Relaxed structures: Pm-3m BaMoO3(100) on Fm-3m TaN(100)

5 cells of BaMoO3(100) on 8 of TaN(100), with [02-1] along [001]; the film is strained by −2.6% and −2.6% in the plane and +2.2% along its normal. The learned potential PET-MAD placed the film on the substrate, for up to three pairs of terminations. DFT then relaxed up to 6 Å on each side of the interface, with the rest of the substrate held and the rest of the film rigid, and the same atoms of each slab alone.

The interface (15 Ba, 15 Mo, 48 N, 45 O and 48 Ta atoms), relaxed in r2SCAN+rVV10:
171
Lattice="6.2063 6.2063 0 -6.2063 6.2063 0 0 0 38.4" pbc="T T F"
N -0.277 3.003 7.184
N 2.826 3.003 7.184
N -3.381 6.106 7.184
N -0.277 6.106 7.184
N 2.826 6.106 7.184
N 5.929 6.106 7.184
N -0.277 9.209 7.184
N 2.826 9.209 7.184
Ta 1.272 1.448 7.545
Ta -1.831 4.551 7.545
Ta 1.272 4.551 7.545
Ta 4.376 4.551 7.545
Ta -1.831 7.654 7.545
Ta 1.272 7.654 7.545
Ta 4.376 7.654 7.545
Ta 1.272 10.757 7.545
Ta -0.238 3.025 9.47
Ta 2.865 3.025 9.47
Ta -3.341 6.128 9.47
Ta -0.238 6.128 9.47
Ta 2.865 6.128 9.47
Ta 5.969 6.128 9.47
Ta -0.238 9.231 9.47
Ta 2.865 9.231 9.47
N 1.314 1.476 9.722
N -1.789 4.58 9.722
N 1.314 4.58 9.722
N 4.418 4.579 9.722
N -1.789 7.683 9.722
N 1.314 7.683 9.722
N 4.418 7.683 9.722
N 1.314 10.786 9.722
N -0.301 3.011 11.725
N 2.802 3.011 11.725
N -3.404 6.114 11.725
N -0.301 6.114 11.725
N 2.802 6.114 11.725
N 5.905 6.114 11.725
N -0.301 9.217 11.725
N 2.802 9.217 11.725
Ta 1.259 1.462 11.937
Ta -1.844 4.565 11.937
Ta 1.259 4.565 11.937
Ta 4.362 4.565 11.937
Ta -1.844 7.668 11.937
Ta 1.259 7.668 11.937
Ta 4.362 7.668 11.937
Ta 1.259 10.771 11.937
Ta 2.612 2.998 13.941
Ta 3.022 6.118 13.924
Ta -0.28 9.078 13.945
Ta -0.091 3.01 14.013
N 1.256 4.791 14.042
Ta -3.385 5.93 13.973
Ta 5.745 6.08 14.021
Ta -0.295 6.312 14.04
N -4.959 7.425 14.014
N 1.473 7.669 14.031
N 4.375 7.887 14.003
Ta 2.807 9.412 13.992
N -1.617 4.561 14.053
N -2.054 7.677 14.072
N -1.866 10.544 14.088
N 1.07 10.764 14.169
N 2.735 6.198 16.036
Ta 1.226 1.528 16.113
N 2.879 2.908 16.118
Ta -2.012 4.564 16.144
Ta 4.41 7.56 16.089
Ta 1.097 7.662 16.141
N -0.363 3.05 16.242
Ta 1.332 4.486 16.171
Ta 4.282 4.599 16.239
N -0.281 5.96 16.239
N -3.39 6.267 16.166
Ta -1.697 7.649 16.219
N 5.969 6.05 16.256
N 2.805 9.108 16.264
N -0.296 9.309 16.31
Ta 1.38 10.79 16.397
N 1.213 1.423 18.216
Ta 2.767 5.995 18.232
N 4.471 7.646 18.206
N 1.331 7.671 18.238
Ta 2.86 2.997 18.315
N -1.827 4.561 18.305
N 1.212 4.602 18.365
Ta -3.594 5.972 18.428
N -1.956 7.631 18.351
Ta -0.158 3.046 18.519
N 4.41 4.422 18.46
Ta 5.798 6.047 18.507
Ta -0.31 6.239 18.456
Ta 3.006 9.062 18.583
N 1.302 10.546 18.631
Ta -0.232 9.121 18.735
Mo -1.736 4.06 20.424
O -3.354 5.218 20.506
O -0.788 5.823 20.463
O 0.037 3.147 20.597
Mo -5.355 5.359 20.605
O 5.086 6.103 20.599
O 3.351 8.588 20.561
Mo 3.099 6.498 20.731
O 0.094 9.677 20.752
Mo 1.996 2.777 20.877
Mo -0.543 7.734 20.879
O 2.582 4.648 20.96
O 1.339 7.141 21.016
O -4.838 7.183 20.97
O -2.353 8.319 21.02
Ba -0.537 1.571 22.819
O -1.736 4.047 22.771
Ba 2.003 9.06 22.844
Ba -1.696 10.308 22.835
Ba 0.703 5.275 22.867
Ba -2.989 6.49 22.891
O 0.729 11.496 22.902
O 1.989 2.831 23.024
O -0.488 7.792 23.009
O 3.273 6.556 23.067
Mo 1.994 2.822 25.009
O 0.128 3.433 24.997
Mo -1.732 4.06 24.985
O -3.594 4.684 24.983
O 2.613 4.686 25.032
O -1.106 5.921 24.992
O 5.098 5.933 25.025
Mo 3.236 6.549 25.014
O -4.83 7.167 25
O 1.373 7.17 25.018
Mo -0.485 7.796 25.009
O -2.343 8.414 25.022
O 3.848 8.411 25.005
O 0.135 9.658 25.014
Mo 0.756 11.514 24.992
Ba -0.49 1.581 27.076
O 1.995 2.825 27.064
O -1.729 4.066 27.064
Ba 0.751 5.305 27.076
Ba -2.973 6.546 27.076
O 3.236 6.549 27.064
O -0.488 7.79 27.064
Ba 1.992 9.029 27.076
Ba -1.732 10.27 27.076
O 0.754 11.514 27.064
Mo 1.995 2.823 29.142
Mo -1.729 4.064 29.142
Mo 3.236 6.547 29.142
Mo -0.488 7.788 29.142
Mo 0.754 11.512 29.142
O 0.133 3.443 29.161
O -3.591 4.684 29.161
O 2.617 4.684 29.163
O -1.107 5.925 29.163
O 5.098 5.926 29.161
O -4.83 7.166 29.163
O 1.374 7.167 29.161
O -2.35 8.408 29.161
O 3.858 8.408 29.163
O 0.135 9.649 29.163
Ba -0.487 1.583 31.164
O 1.996 2.821 31.204
O -1.728 4.062 31.204
Ba 0.754 5.307 31.164
Ba -2.97 6.548 31.164
O 3.237 6.545 31.204
O -0.486 7.786 31.204
Ba 1.996 9.03 31.164
Ba -1.728 10.272 31.164
O 0.755 11.51 31.204

The strained slab of Pm-3m BaMoO3(100) alone (15 Ba, 15 Mo and 45 O atoms), relaxed in r2SCAN+rVV10:
75
Lattice="6.2063 6.2063 0 -6.2063 6.2063 0 0 0 24" pbc="T T F"
O 0.19 3.525 6.825
O -3.534 4.767 6.825
O 2.672 4.767 6.825
O -1.052 6.008 6.825
O 5.155 6.008 6.825
O -4.776 7.25 6.825
O 1.431 7.249 6.825
O -2.293 8.49 6.825
O 3.913 8.491 6.825
O 0.189 9.732 6.825
Mo 2.051 2.904 6.905
Mo -1.673 4.145 6.905
Mo 3.292 6.628 6.905
Mo -0.431 7.869 6.906
Mo 0.81 11.593 6.905
Ba -0.431 1.663 8.826
Ba 0.81 5.387 8.826
Ba -2.914 6.628 8.826
Ba 2.051 9.111 8.826
Ba -1.673 10.352 8.826
O 2.052 2.905 8.886
O -1.672 4.146 8.886
O 3.293 6.628 8.886
O -0.431 7.87 8.887
O 0.81 11.593 8.887
Mo 2.051 2.905 10.969
O 0.189 3.526 10.955
Mo -1.673 4.146 10.969
O -3.535 4.767 10.955
O 2.672 4.767 10.955
O -1.052 6.008 10.955
O 5.154 6.008 10.955
Mo 3.292 6.629 10.969
O -4.776 7.249 10.955
O 1.43 7.25 10.955
Mo -0.431 7.87 10.969
O -2.293 8.491 10.955
O 3.913 8.491 10.955
O 0.189 9.732 10.955
Mo 0.81 11.594 10.969
Ba -0.433 1.662 13.017
O 2.052 2.906 13.006
O -1.672 4.147 13.006
Ba 0.808 5.386 13.017
Ba -2.916 6.627 13.017
O 3.293 6.63 13.006
O -0.43 7.871 13.006
Ba 2.049 9.11 13.017
Ba -1.675 10.351 13.017
O 0.811 11.595 13.006
Mo 2.052 2.904 15.084
O 0.19 3.524 15.102
Mo -1.672 4.145 15.084
O -3.534 4.765 15.102
O 2.674 4.765 15.104
O -1.049 6.006 15.104
O 5.155 6.007 15.102
Mo 3.293 6.628 15.084
O -4.773 7.247 15.104
O 1.431 7.248 15.102
Mo -0.43 7.869 15.084
O -2.292 8.489 15.102
O 3.916 8.489 15.104
O 0.192 9.73 15.104
Mo 0.811 11.593 15.084
Ba -0.43 1.664 17.105
O 2.053 2.902 17.145
O -1.67 4.144 17.145
Ba 0.811 5.388 17.105
Ba -2.912 6.629 17.105
O 3.295 6.626 17.145
O -0.429 7.867 17.145
Ba 2.053 9.111 17.105
Ba -1.671 10.353 17.105
O 0.812 11.591 17.145

The interface (15 Ba, 15 Mo, 48 N, 45 O and 48 Ta atoms), relaxed in r2SCAN+rVV10:
171
Lattice="6.2063 6.2063 0 -6.2063 6.2063 0 0 0 38.4" pbc="T T F"
N -0.277 3.003 6.765
N 2.826 3.003 6.765
N -3.381 6.106 6.765
N -0.277 6.106 6.765
N 2.826 6.106 6.765
N 5.929 6.106 6.765
N -0.277 9.209 6.765
N 2.826 9.209 6.765
Ta 1.272 1.448 7.126
Ta -1.831 4.551 7.126
Ta 1.272 4.551 7.126
Ta 4.376 4.551 7.126
Ta -1.831 7.654 7.126
Ta 1.272 7.654 7.126
Ta 4.376 7.654 7.126
Ta 1.272 10.757 7.126
Ta -0.238 3.025 9.051
Ta 2.865 3.025 9.051
Ta -3.341 6.128 9.051
Ta -0.238 6.128 9.051
Ta 2.865 6.128 9.051
Ta 5.969 6.128 9.051
Ta -0.238 9.231 9.051
Ta 2.865 9.231 9.051
N 1.314 1.476 9.302
N -1.789 4.58 9.302
N 1.314 4.58 9.302
N 4.418 4.579 9.302
N -1.789 7.683 9.302
N 1.314 7.683 9.302
N 4.418 7.683 9.302
N 1.314 10.786 9.302
N -0.301 3.011 11.306
N 2.802 3.011 11.306
N -3.404 6.114 11.306
N -0.301 6.114 11.306
N 2.802 6.114 11.306
N 5.905 6.114 11.306
N -0.301 9.217 11.306
N 2.802 9.217 11.306
Ta 1.259 1.462 11.517
Ta -1.844 4.565 11.517
Ta 1.259 4.565 11.517
Ta 4.362 4.565 11.517
Ta -1.844 7.668 11.517
Ta 1.259 7.668 11.517
Ta 4.362 7.668 11.517
Ta 1.259 10.771 11.517
Ta -0.006 3.003 13.477
Ta -3.105 6.124 13.473
Ta 3.108 6.106 13.472
Ta -0.026 6.167 13.481
Ta 0 9.228 13.473
Ta -3.106 9.276 13.48
Ta 3.092 9.277 13.477
Ta -0.004 12.376 13.476
N 1.513 4.59 13.748
N 1.56 7.685 13.747
N -1.552 4.586 13.784
N -4.647 7.691 13.789
N -1.585 7.702 13.773
N 4.621 7.692 13.767
N -1.537 10.793 13.784
N 1.522 10.805 13.777
N 3.056 6.112 15.734
N -0.066 6.157 15.735
N -0.059 3.012 15.758
N 3.037 3.045 15.761
N -3.158 6.132 15.79
N -0.041 9.231 15.755
N 3.057 9.254 15.75
N -0.044 12.347 15.782
Ta 1.506 7.688 15.941
Ta -1.603 4.582 15.992
Ta 1.478 4.581 15.955
Ta -4.701 7.677 16.01
Ta -1.636 7.694 15.996
Ta 4.589 7.687 15.985
Ta -1.582 10.788 15.99
Ta 1.487 10.8 16.009
Ta -0.011 6.088 17.838
Ta 3.062 6.184 17.834
Ta -0.001 3.089 17.878
Ta -3.104 6.085 17.932
Ta 6.112 6.197 17.921
Ta -0.089 9.217 17.871
Ta 3.023 9.215 17.865
Ta -3.072 9.266 17.883
N 1.564 4.597 18.299
N -4.667 7.706 18.32
N 1.478 7.68 18.267
N 1.472 10.787 18.328
N -1.579 4.551 18.37
N 4.61 4.627 18.363
N -1.573 7.646 18.357
N 4.594 7.741 18.352
Ba -1.735 3.051 21.179
Ba 3.225 5.488 21.207
Ba -0.541 6.827 21.2
Ba -4.27 8.001 21.183
Ba 0.779 10.52 21.178
O -2.99 5.557 21.344
O -0.507 0.549 21.355
O 0.718 4.295 21.381
O 1.983 8.02 21.384
O -1.759 9.262 21.376
Mo -0.508 0.564 23.347
Mo 0.724 4.296 23.346
Mo -2.992 5.542 23.346
Mo 1.978 8.02 23.342
O 0.107 2.431 23.356
O -3.61 3.676 23.353
O 2.589 3.677 23.363
O -1.132 4.919 23.361
O -4.854 6.156 23.359
O 1.352 6.158 23.361
O -2.371 7.401 23.365
O 3.836 7.395 23.36
O 0.113 8.639 23.359
Mo -1.753 9.261 23.352
O -1.133 11.12 23.366
Ba -1.752 3.054 25.424
Ba 3.212 5.538 25.427
Ba -0.509 6.779 25.427
Ba -4.236 8.02 25.425
Ba 0.733 10.501 25.425
O -0.511 0.573 25.46
O 0.73 4.296 25.462
O -2.993 5.535 25.459
O 1.972 8.02 25.461
O -1.751 9.261 25.463
Mo -0.511 0.572 27.485
O 0.111 2.433 27.508
O -3.613 3.674 27.508
O 2.592 3.675 27.506
Mo 0.73 4.296 27.485
O -1.131 4.916 27.506
Mo -2.994 5.537 27.485
O -4.855 6.158 27.506
O 1.352 6.157 27.508
O -2.372 7.398 27.508
O 3.834 7.399 27.506
Mo 1.971 8.02 27.485
O 0.11 8.64 27.506
Mo -1.752 9.261 27.485
O -1.13 11.122 27.508
O -0.51 0.569 29.569
Ba -1.754 3.055 29.602
O 0.731 4.293 29.569
O -2.993 5.534 29.569
Ba 3.211 5.537 29.602
Ba -0.513 6.778 29.602
Ba -4.237 8.02 29.602
O 1.972 8.017 29.569
O -1.751 9.258 29.569
Ba 0.728 10.502 29.602
Mo -0.51 0.575 31.532
Mo 0.731 4.299 31.532
Mo -2.992 5.54 31.532
Mo 1.973 8.023 31.532
Mo -1.751 9.264 31.532
O 0.111 2.432 31.618
O -3.613 3.673 31.618
O 2.591 3.676 31.618
O -1.133 4.917 31.618
O -4.856 6.158 31.618
O 1.352 6.156 31.618
O -2.372 7.397 31.618
O 3.833 7.4 31.618
O 0.109 8.641 31.618
O -1.131 11.121 31.618

The strained slab of Pm-3m BaMoO3(100) alone (15 Ba, 15 Mo and 45 O atoms), relaxed in r2SCAN+rVV10:
75
Lattice="6.2063 6.2063 0 -6.2063 6.2063 0 0 0 24" pbc="T T F"
O -0.56 0.578 6.803
Ba -1.802 3.062 6.812
O 0.681 4.301 6.803
O -3.043 5.543 6.803
Ba 3.163 5.544 6.812
Ba -0.561 6.785 6.812
Ba -4.285 8.026 6.812
O 1.922 8.025 6.803
O -1.802 9.267 6.803
Ba 0.68 10.509 6.812
Mo -0.56 0.578 8.856
O 0.06 2.44 8.853
O -3.664 3.681 8.853
O 2.543 3.681 8.853
Mo 0.681 4.302 8.856
O -1.181 4.922 8.853
Mo -3.043 5.543 8.856
O -4.905 6.164 8.853
O 1.301 6.164 8.853
O -2.422 7.405 8.853
O 3.784 7.405 8.853
Mo 1.922 8.026 8.856
O 0.06 8.646 8.853
Mo -1.802 9.267 8.856
O -1.181 11.129 8.853
O -0.561 0.578 10.973
Ba -1.802 3.061 10.956
O 0.681 4.302 10.973
O -3.043 5.543 10.973
Ba 3.163 5.543 10.956
Ba -0.561 6.784 10.955
Ba -4.285 8.026 10.956
O 1.922 8.026 10.973
O -1.802 9.267 10.973
Ba 0.68 10.508 10.956
Mo -0.561 0.579 13.012
O 0.061 2.439 13.035
O -3.663 3.681 13.035
O 2.543 3.682 13.033
Mo 0.68 4.302 13.012
O -1.181 4.923 13.033
Mo -3.043 5.544 13.012
O -4.905 6.164 13.033
O 1.302 6.163 13.035
O -2.421 7.404 13.035
O 3.784 7.405 13.033
Mo 1.922 8.026 13.012
O 0.06 8.646 13.033
Mo -1.802 9.267 13.012
O -1.18 11.128 13.035
O -0.56 0.575 15.096
Ba -1.804 3.061 15.128
O 0.681 4.299 15.096
O -3.042 5.54 15.096
Ba 3.161 5.543 15.128
Ba -0.563 6.785 15.128
Ba -4.286 8.026 15.128
O 1.922 8.023 15.096
O -1.801 9.264 15.096
Ba 0.679 10.508 15.128
Mo -0.56 0.582 17.059
O 0.061 2.438 17.145
O -3.663 3.68 17.145
O 2.541 3.682 17.145
Mo 0.682 4.306 17.059
O -1.182 4.923 17.145
Mo -3.042 5.547 17.059
O -4.906 6.165 17.145
O 1.302 6.162 17.145
O -2.422 7.403 17.145
O 3.783 7.406 17.145
Mo 1.923 8.029 17.059
O 0.059 8.647 17.145
Mo -1.801 9.271 17.059
O -1.18 11.127 17.145
